Relaxed point defects in BaPt (P63/mmc)

Each is one defect in a periodic cell, named by the atoms that it adds and removes. Nearby atoms may have rearranged, and its site needn't be the most stable one. Unless it was free, the lattice is the bulk crystal's, which may come from another functional.

One Pt vacancy (Ba24Pt23), relaxed in PBEsol:
47
Lattice="-10.0039 0 0 5.002 -8.6637 0 0 0 16.1866" pbc="T T T"
Pt -2.501 -4.332 0
Pt 2.501 -4.332 0
Pt -5.002 0 0
Ba 0 -5.776 1.333
Ba -5.002 -5.779 1.387
Ba -7.505 -1.443 1.387
Ba -2.499 -1.443 1.387
Pt -7.487 -4.323 2.695
Pt -2.517 -4.323 2.695
Pt -5.002 -0.018 2.695
Pt 0 0 2.732
Ba -2.489 -7.213 4.062
Ba 2.489 -7.213 4.062
Ba -5.002 -2.888 4.068
Ba 0 -2.902 4.062
Pt 0 -8.66 5.394
Pt -2.498 -4.334 5.394
Pt 2.498 -4.334 5.394
Pt 0 0 5.421
Ba -5.002 -5.769 6.751
Ba 0 -5.776 6.752
Ba -7.497 -1.447 6.751
Ba -2.507 -1.447 6.751
Pt -2.501 -4.332 8.093
Pt 2.501 -4.332 8.093
Pt -5.002 0 8.093
Pt 0 0 8.093
Ba -2.495 -7.216 9.436
Ba 2.495 -7.216 9.436
Ba -5.002 -2.888 9.435
Ba 0 -2.895 9.436
Pt -7.5 -4.33 10.792
Pt -2.504 -4.33 10.792
Pt -5.002 -0.003 10.792
Pt 0 0 10.766
Ba -5.002 -5.762 12.124
Ba 0 -5.776 12.118
Ba -7.491 -1.451 12.124
Ba -2.513 -1.451 12.124
Pt 0 -8.646 13.492
Pt -2.485 -4.341 13.492
Pt 2.485 -4.341 13.492
Pt 0 0 13.455
Ba -2.503 -7.221 14.8
Ba 2.503 -7.221 14.8
Ba 0 -2.885 14.8
Ba -5.002 -2.888 14.854
